Relaxed crystal structures

Fe5Sn3 (Cmcm), relaxed in PBE:
{"group": "Cmcm", "cell": {"a": 12.468, "b": 7.558, "c": 5.265}, "sites": [["Fe", "4a", 0, 0, 0], ["Fe", "8e", 0.3129, 0, 0], ["Fe", "8g", 0.3463, 0.6544, 0.25], ["Sn", "4c", 0, 0.3919, 0.25], ["Sn", "8g", 0.3487, 0.3034, 0.25]]}
